Relaxed structures from a DFT study of CH3C(C)CHCC adsorbed on Ru(0001)

They can include metastable forms and reference structures, such as a clean host or a free molecule. Learned potentials proposed many of the starting structures, and made any amorphous part.

A slab (C6H4Ru64), relaxed in rev-vdW-DF2 with the first 32 atoms held:
74
Lattice="10.8425 0 0 -5.4212 9.3898 0 0 0 25" pbc="T T F"
Ru 0 1.565 6
Ru 2.711 1.565 6
Ru 5.421 1.565 6
Ru 8.132 1.565 6
Ru -1.355 3.912 6
Ru 1.355 3.912 6
Ru 4.066 3.912 6
Ru 6.777 3.912 6
Ru -2.711 6.26 6
Ru 0 6.26 6
Ru 2.711 6.26 6
Ru 5.421 6.26 6
Ru -4.066 8.607 6
Ru -1.355 8.607 6
Ru 1.355 8.607 6
Ru 4.066 8.607 6
Ru 1.355 0.783 8.138
Ru 4.066 0.783 8.138
Ru 6.777 0.783 8.138
Ru 9.487 0.783 8.138
Ru 0 3.13 8.138
Ru 2.711 3.13 8.138
Ru 5.421 3.13 8.138
Ru 8.132 3.13 8.138
Ru -1.355 5.477 8.138
Ru 1.355 5.477 8.138
Ru 4.066 5.477 8.138
Ru 6.777 5.477 8.138
Ru -2.711 7.825 8.138
Ru 0 7.825 8.138
Ru 2.711 7.825 8.138
Ru 5.421 7.825 8.138
Ru 2.724 1.563 10.245
Ru 8.128 1.556 10.246
Ru 0.008 1.556 10.28
Ru 5.426 1.558 10.274
Ru -1.361 3.908 10.28
Ru 1.366 3.905 10.268
Ru 4.069 3.909 10.269
Ru 6.794 3.909 10.273
Ru 5.436 6.234 10.255
Ru -2.705 6.259 10.262
Ru -0.003 6.256 10.265
Ru 2.723 6.259 10.267
Ru -4.054 8.6 10.26
Ru -1.355 8.605 10.28
Ru 1.371 8.604 10.276
Ru 4.056 8.611 10.261
Ru 4.098 0.81 12.327
Ru 6.775 0.768 12.322
Ru 2.708 3.115 12.321
Ru 5.432 3.14 12.333
Ru 8.143 3.068 12.327
Ru 0.009 3.181 12.337
Ru 1.337 5.479 12.323
Ru 4.089 5.477 12.326
Ru 2.688 7.783 12.338
Ru 0.049 7.851 12.321
Ru 1.357 0.802 12.373
Ru 9.487 0.799 12.429
Ru -1.297 5.416 12.401
Ru 6.696 5.413 12.408
Ru 5.4 7.774 12.365
Ru -2.643 7.903 12.494
C -2.751 6.148 13.61
C 10.722 0.079 13.788
C -4.535 8.592 14.038
C -2.537 7.12 14.647
C -3.325 8.306 14.728
H -0.628 6.279 15.218
H -2.946 9.09 15.396
C -1.371 6.991 15.597
H -0.881 7.961 15.769
H -1.743 6.62 16.567

A slab (C6H4Ru64), relaxed in rev-vdW-DF2 with the first 32 atoms held:
74
Lattice="10.8425 0 0 -5.4212 9.3898 0 0 0 25" pbc="T T F"
Ru 0 1.565 6
Ru 2.711 1.565 6
Ru 5.421 1.565 6
Ru 8.132 1.565 6
Ru -1.355 3.912 6
Ru 1.355 3.912 6
Ru 4.066 3.912 6
Ru 6.777 3.912 6
Ru -2.711 6.26 6
Ru 0 6.26 6
Ru 2.711 6.26 6
Ru 5.421 6.26 6
Ru -4.066 8.607 6
Ru -1.355 8.607 6
Ru 1.355 8.607 6
Ru 4.066 8.607 6
Ru 1.355 0.783 8.138
Ru 4.066 0.783 8.138
Ru 6.777 0.783 8.138
Ru 9.487 0.783 8.138
Ru 0 3.13 8.138
Ru 2.711 3.13 8.138
Ru 5.421 3.13 8.138
Ru 8.132 3.13 8.138
Ru -1.355 5.477 8.138
Ru 1.355 5.477 8.138
Ru 4.066 5.477 8.138
Ru 6.777 5.477 8.138
Ru -2.711 7.825 8.138
Ru 0 7.825 8.138
Ru 2.711 7.825 8.138
Ru 5.421 7.825 8.138
Ru 6.781 3.892 10.244
Ru -1.336 8.601 10.237
Ru 4.057 8.6 10.235
Ru 0.005 1.556 10.268
Ru 2.719 1.555 10.267
Ru 5.424 1.563 10.276
Ru 8.14 1.563 10.281
Ru -1.357 3.913 10.271
Ru 1.364 3.904 10.267
Ru 4.08 3.911 10.27
Ru 5.432 6.249 10.278
Ru -2.71 6.251 10.276
Ru 0.008 6.259 10.27
Ru 2.717 6.261 10.271
Ru -4.059 8.602 10.274
Ru 1.362 8.59 10.274
Ru 6.778 0.734 12.331
Ru 1.359 0.817 12.332
Ru 4.067 0.776 12.327
Ru 9.488 0.777 12.325
Ru -0.018 3.131 12.331
Ru 2.733 3.13 12.332
Ru -1.286 5.479 12.337
Ru 1.357 5.458 12.327
Ru 4.004 5.474 12.34
Ru -0.016 7.817 12.322
Ru 2.734 7.822 12.323
Ru 5.348 3.061 12.392
Ru 8.204 3.062 12.389
Ru -2.703 7.832 12.396
Ru 5.421 7.834 12.393
Ru 6.779 5.463 12.482
C 6.779 3.737 13.642
C -4.064 7.238 13.796
C 6.774 6.106 14.495
C 6.769 3.847 15.072
H 7.083 1.755 15.449
C 6.771 5.171 15.518
C 6.728 2.654 15.973
H 5.692 2.462 16.301
H 6.772 5.454 16.574
H 7.338 2.814 16.873

A slab (C6H4Ru64), relaxed in rev-vdW-DF2 with the first 32 atoms held:
74
Lattice="10.8425 0 0 -5.4212 9.3898 0 0 0 25" pbc="T T F"
Ru 0 1.565 6
Ru 2.711 1.565 6
Ru 5.421 1.565 6
Ru 8.132 1.565 6
Ru -1.355 3.912 6
Ru 1.355 3.912 6
Ru 4.066 3.912 6
Ru 6.777 3.912 6
Ru -2.711 6.26 6
Ru 0 6.26 6
Ru 2.711 6.26 6
Ru 5.421 6.26 6
Ru -4.066 8.607 6
Ru -1.355 8.607 6
Ru 1.355 8.607 6
Ru 4.066 8.607 6
Ru 1.355 0.783 8.138
Ru 4.066 0.783 8.138
Ru 6.777 0.783 8.138
Ru 9.487 0.783 8.138
Ru 0 3.13 8.138
Ru 2.711 3.13 8.138
Ru 5.421 3.13 8.138
Ru 8.132 3.13 8.138
Ru -1.355 5.477 8.138
Ru 1.355 5.477 8.138
Ru 4.066 5.477 8.138
Ru 6.777 5.477 8.138
Ru -2.711 7.825 8.138
Ru 0 7.825 8.138
Ru 2.711 7.825 8.138
Ru 5.421 7.825 8.138
Ru 2.725 6.246 10.241
Ru 4.091 8.623 10.226
Ru -0.004 1.558 10.278
Ru 2.732 1.56 10.279
Ru 5.421 1.563 10.277
Ru 8.149 1.551 10.28
Ru -1.343 3.91 10.273
Ru 1.366 3.896 10.251
Ru 4.066 3.914 10.267
Ru 6.785 3.905 10.269
Ru 5.421 6.243 10.286
Ru -2.694 6.263 10.274
Ru 0.007 6.255 10.277
Ru -4.055 8.609 10.279
Ru -1.353 8.605 10.25
Ru 1.339 8.632 10.255
Ru 1.4 0.809 12.332
Ru 4.078 0.763 12.331
Ru 6.747 0.85 12.341
Ru 0.004 3.128 12.331
Ru 2.717 3.108 12.328
Ru 5.425 3.144 12.326
Ru 8.147 3.116 12.335
Ru -1.381 5.449 12.343
Ru 6.81 5.459 12.327
Ru -2.698 7.823 12.328
Ru 2.674 7.84 12.337
Ru 9.514 0.831 12.436
Ru 1.379 5.446 12.391
Ru 4.101 5.469 12.448
Ru 0.007 7.816 12.436
Ru 5.479 7.779 12.369
C 4.083 8.612 13.616
C 1.235 7.076 13.815
C 2.447 6.493 14.006
C 3.781 6.367 14.533
C 4.57 7.623 14.526
H 4.002 5.609 15.292
H -4.701 8.789 15.431
C 5.556 7.883 15.631
H 6.248 7.036 15.747
H 5.021 8.012 16.588

A slab (C6H4Ru64), relaxed in rev-vdW-DF2 with the first 32 atoms held:
74
Lattice="10.8425 0 0 -5.4212 9.3898 0 0 0 25" pbc="T T F"
Ru 0 1.565 6
Ru 2.711 1.565 6
Ru 5.421 1.565 6
Ru 8.132 1.565 6
Ru -1.355 3.912 6
Ru 1.355 3.912 6
Ru 4.066 3.912 6
Ru 6.777 3.912 6
Ru -2.711 6.26 6
Ru 0 6.26 6
Ru 2.711 6.26 6
Ru 5.421 6.26 6
Ru -4.066 8.607 6
Ru -1.355 8.607 6
Ru 1.355 8.607 6
Ru 4.066 8.607 6
Ru 1.355 0.783 8.138
Ru 4.066 0.783 8.138
Ru 6.777 0.783 8.138
Ru 9.487 0.783 8.138
Ru 0 3.13 8.138
Ru 2.711 3.13 8.138
Ru 5.421 3.13 8.138
Ru 8.132 3.13 8.138
Ru -1.355 5.477 8.138
Ru 1.355 5.477 8.138
Ru 4.066 5.477 8.138
Ru 6.777 5.477 8.138
Ru -2.711 7.825 8.138
Ru 0 7.825 8.138
Ru 2.711 7.825 8.138
Ru 5.421 7.825 8.138
Ru -1.355 3.917 10.245
Ru -4.051 8.598 10.246
Ru 2.718 1.544 10.261
Ru 0.009 1.563 10.281
Ru 5.424 1.563 10.267
Ru 8.139 1.566 10.267
Ru 1.358 3.919 10.259
Ru 4.082 3.927 10.258
Ru 6.783 3.908 10.271
Ru -2.698 6.257 10.274
Ru 0.008 6.251 10.28
Ru 2.714 6.254 10.259
Ru 5.421 6.269 10.274
Ru -1.357 8.613 10.276
Ru 1.371 8.598 10.262
Ru 4.072 8.6 10.279
Ru 4.111 0.781 12.334
Ru 6.787 0.76 12.325
Ru 9.443 0.763 12.338
Ru 5.414 3.146 12.324
Ru 8.146 3.129 12.32
Ru -1.389 5.486 12.328
Ru 6.763 5.481 12.332
Ru -2.698 7.825 12.323
Ru -0.039 7.848 12.317
Ru 5.469 7.862 12.326
Ru 1.351 0.771 12.427
Ru -0.016 3.114 12.373
Ru 2.767 3.128 12.367
Ru 4.16 5.435 12.405
Ru 2.733 7.905 12.405
Ru 1.259 5.495 12.496
C 2.834 6.276 13.614
C 1.35 2.194 13.794
C 1.602 3.505 14.039
C 1.88 5.974 14.646
C 1.246 4.699 14.726
H 1.636 8.048 15.208
H 0.376 4.636 15.391
C 1.404 7.047 15.595
H 0.321 6.977 15.774
H 1.92 6.923 16.561

A slab (C6H4Ru64), relaxed in rev-vdW-DF2 with the first 32 atoms held:
74
Lattice="10.8425 0 0 -5.4212 9.3898 0 0 0 25" pbc="T T F"
Ru 0 1.565 6
Ru 2.711 1.565 6
Ru 5.421 1.565 6
Ru 8.132 1.565 6
Ru -1.355 3.912 6
Ru 1.355 3.912 6
Ru 4.066 3.912 6
Ru 6.777 3.912 6
Ru -2.711 6.26 6
Ru 0 6.26 6
Ru 2.711 6.26 6
Ru 5.421 6.26 6
Ru -4.066 8.607 6
Ru -1.355 8.607 6
Ru 1.355 8.607 6
Ru 4.066 8.607 6
Ru 1.355 0.783 8.138
Ru 4.066 0.783 8.138
Ru 6.777 0.783 8.138
Ru 9.487 0.783 8.138
Ru 0 3.13 8.138
Ru 2.711 3.13 8.138
Ru 5.421 3.13 8.138
Ru 8.132 3.13 8.138
Ru -1.355 5.477 8.138
Ru 1.355 5.477 8.138
Ru 4.066 5.477 8.138
Ru 6.777 5.477 8.138
Ru -2.711 7.825 8.138
Ru 0 7.825 8.138
Ru 2.711 7.825 8.138
Ru 5.421 7.825 8.138
Ru -1.347 3.876 10.233
Ru -2.727 6.275 10.243
Ru 0.025 6.274 10.247
Ru 2.732 1.548 10.286
Ru -0.007 1.572 10.281
Ru 5.412 1.551 10.285
Ru 8.146 1.575 10.279
Ru 1.353 3.894 10.289
Ru 4.072 3.904 10.281
Ru 6.794 3.891 10.288
Ru 2.724 6.256 10.267
Ru 5.418 6.257 10.268
Ru -4.062 8.614 10.262
Ru -1.35 8.612 10.252
Ru 1.366 8.618 10.263
Ru 4.074 8.598 10.267
Ru 9.488 0.736 12.337
Ru 1.319 0.811 12.335
Ru 6.821 0.817 12.338
Ru 2.722 3.096 12.345
Ru 5.417 3.097 12.347
Ru -1.353 5.533 12.254
Ru 1.405 5.497 12.324
Ru 4.067 5.467 12.33
Ru 6.735 5.492 12.321
Ru 2.695 7.828 12.325
Ru 5.446 7.831 12.331
Ru 0.024 3.137 12.446
Ru 8.117 3.136 12.45
Ru -2.799 7.784 12.373
Ru 0.091 7.788 12.367
Ru 4.066 0.755 12.481
C -1.346 4.073 13.739
C -1.353 8.354 13.651
C -1.333 5.336 14.271
C -1.309 7.747 14.961
C -1.309 6.35 15.228
H -0.399 9.374 16.028
C -1.266 8.701 16.124
H -2.16 9.345 16.114
H -1.284 6.061 16.285
H -1.211 8.178 17.087
